Relaxed surfaces of Cu11IrNi14Co18 (R3m)

Miller indices refer to the conventional cell with roughly a = 5.0 Å, c = 66.9 Å. A slab's termination, or an adsorbate's site, needn't be the most stable one. Unless it was free, the lattice is the bulk crystal's, which may come from another functional.

A (0001) slab (18 Co, 11 Cu, 1 Ir and 14 Ni atoms, net moment 40.2 μB), relaxed in RPBE with the first 28 atoms held:
44
Lattice="5.085 0 0 -2.5425 4.4038 0 0 0 34.9141" pbc="T T F"
Ni 1.277 0.737 11.484
Ni 3.808 0.737 11.484
Ni 0 2.936 11.497
Ni 2.543 2.929 11.484
Ni 0 0 13.517
Co 2.543 0.01 13.518
Co 1.28 2.197 13.518
Co 3.805 2.197 13.518
Co 1.281 0.74 15.524
Co 3.804 0.74 15.524
Ni 0 2.936 15.527
Co 2.543 2.924 15.524
Ni 0 0 17.55
Co 2.543 0.014 17.558
Co 1.283 2.195 17.558
Co 3.802 2.195 17.558
Co 1.283 0.741 19.573
Co 3.802 0.741 19.573
Ni 0 2.936 19.582
Co 2.543 2.922 19.573
Ni 0 0 21.605
Co 2.543 0.016 21.607
Co 1.285 2.194 21.607
Co 3.8 2.194 21.607
Co 1.276 0.737 23.618
Co 3.809 0.737 23.618
Ni 0 2.936 23.598
Co 2.543 2.931 23.618
Cu 0 0 7.171
Cu -1.264 2.206 7.183
Cu 1.264 2.206 7.183
Cu 0 4.395 7.183
Cu 0 1.467 9.341
Cu -1.272 3.67 9.341
Cu 1.272 3.67 9.341
Ir 2.543 1.468 9.372
Ni 0 0 25.636
Ni 2.543 0 25.634
Ni -1.272 2.202 25.634
Ni 1.272 2.202 25.634
Cu 0 1.468 27.736
Cu 2.543 1.468 27.72
Cu -1.271 3.67 27.736
Cu 1.271 3.67 27.736

A (0001) slab with C added as an adsorbate (1 C, 18 Co, 11 Cu, 1 Ir and 14 Ni atoms, net moment 40.5 μB), relaxed in RPBE with the first 36 atoms held:
45
Lattice="5.085 0 0 -2.5425 4.4038 0 0 0 34.9141" pbc="T T F"
Cu 0 1.468 5.928
Cu 2.543 1.468 5.944
Cu -1.271 3.67 5.928
Cu 1.271 3.67 5.928
Ni 0 0 8.028
Ni 2.543 0 8.03
Ni -1.272 2.202 8.03
Ni 1.272 2.202 8.03
Co 1.276 0.737 10.046
Co 3.809 0.737 10.046
Co 2.543 2.931 10.046
Ni 0 2.936 10.066
Ni 0 0 12.06
Co 2.543 0.016 12.057
Co 1.285 2.194 12.057
Co 3.8 2.194 12.057
Co 1.283 0.741 14.091
Co 3.802 0.741 14.091
Ni 0 2.936 14.082
Co 2.543 2.922 14.091
Ni 0 0 16.114
Co 2.543 0.014 16.106
Co 1.283 2.195 16.106
Co 3.802 2.195 16.106
Co 1.281 0.74 18.14
Co 3.804 0.74 18.14
Ni 0 2.936 18.138
Co 2.543 2.924 18.14
Ni 0 0 20.147
Co 2.543 0.01 20.147
Co 1.28 2.197 20.147
Co 3.805 2.197 20.147
Ni 1.277 0.737 22.18
Ni 3.808 0.737 22.18
Ni 0 2.936 22.167
Ni 2.543 2.929 22.18
Cu 0 1.465 24.315
Ir 2.543 1.468 24.307
Cu -1.274 3.671 24.315
Cu 1.274 3.671 24.315
Cu 0 0 26.52
Cu 2.543 0.054 26.51
Cu 1.318 2.175 26.51
Cu 3.767 2.175 26.51
C 0 2.936 27.531

A (0001) slab with C added as an adsorbate (1 C, 18 Co, 11 Cu, 1 Ir and 14 Ni atoms, net moment 40.6 μB), relaxed in RPBE with the first 36 atoms held:
45
Lattice="5.085 0 0 -2.5425 4.4038 0 0 0 34.9141" pbc="T T F"
Cu 0 0 5.921
Cu -1.264 2.206 5.933
Cu 1.264 2.206 5.933
Cu 0 4.395 5.933
Cu 0 1.467 8.091
Ir 2.543 1.468 8.122
Cu -1.272 3.67 8.091
Cu 1.272 3.67 8.091
Ni 1.277 0.737 10.234
Ni 3.808 0.737 10.234
Ni 0 2.936 10.247
Ni 2.543 2.929 10.234
Ni 0 0 12.267
Co 2.543 0.01 12.268
Co 1.28 2.197 12.268
Co 3.805 2.197 12.268
Co 1.281 0.74 14.274
Co 3.804 0.74 14.274
Ni 0 2.936 14.277
Co 2.543 2.924 14.274
Ni 0 0 16.3
Co 2.543 0.014 16.308
Co 1.283 2.195 16.308
Co 3.802 2.195 16.308
Co 1.283 0.741 18.323
Co 3.802 0.741 18.323
Ni 0 2.936 18.332
Co 2.543 2.922 18.323
Ni 0 0 20.355
Co 2.543 0.016 20.357
Co 1.285 2.194 20.357
Co 3.8 2.194 20.357
Ni 0 2.936 22.348
Co 1.276 0.737 22.368
Co 3.809 0.737 22.368
Co 2.543 2.931 22.368
Ni 1.269 2.193 24.38
Ni 3.807 2.193 24.381
Ni -0.004 4.387 24.392
Ni 2.538 4.396 24.387
Cu 2.533 1.425 26.488
Cu -0.01 1.463 26.532
Cu -1.253 3.679 26.517
Cu 1.234 3.679 26.517
C 2.533 2.911 27.595

A (0001) slab with C added as an adsorbate (1 C, 18 Co, 11 Cu, 1 Ir and 14 Ni atoms, net moment 40.7 μB), relaxed in RPBE with the first 36 atoms held:
45
Lattice="5.085 0 0 -2.5425 4.4038 0 0 0 34.9141" pbc="T T F"
Cu 0 1.468 5.928
Cu 2.543 1.468 5.944
Cu -1.271 3.67 5.928
Cu 1.271 3.67 5.928
Ni 0 0 8.028
Ni 2.543 0 8.03
Ni -1.272 2.202 8.03
Ni 1.272 2.202 8.03
Co 1.276 0.737 10.046
Co 3.809 0.737 10.046
Co 2.543 2.931 10.046
Ni 0 2.936 10.066
Ni 0 0 12.06
Co 2.543 0.016 12.057
Co 1.285 2.194 12.057
Co 3.8 2.194 12.057
Co 1.283 0.741 14.091
Co 3.802 0.741 14.091
Ni 0 2.936 14.082
Co 2.543 2.922 14.091
Ni 0 0 16.114
Co 2.543 0.014 16.106
Co 1.283 2.195 16.106
Co 3.802 2.195 16.106
Co 1.281 0.74 18.14
Co 3.804 0.74 18.14
Ni 0 2.936 18.138
Co 2.543 2.924 18.14
Ni 0 0 20.147
Co 2.543 0.01 20.147
Co 1.28 2.197 20.147
Co 3.805 2.197 20.147
Ni 1.277 0.737 22.18
Ni 3.808 0.737 22.18
Ni 0 2.936 22.167
Ni 2.543 2.929 22.18
Cu -0.001 1.471 24.317
Ir 2.54 1.469 24.315
Cu -1.273 3.671 24.291
Cu 1.268 3.669 24.317
Cu 2.533 0.033 26.515
Cu 5 0.049 26.481
Cu 1.233 2.224 26.525
Cu 3.78 2.194 26.515
C -1.346 3.713 27.578
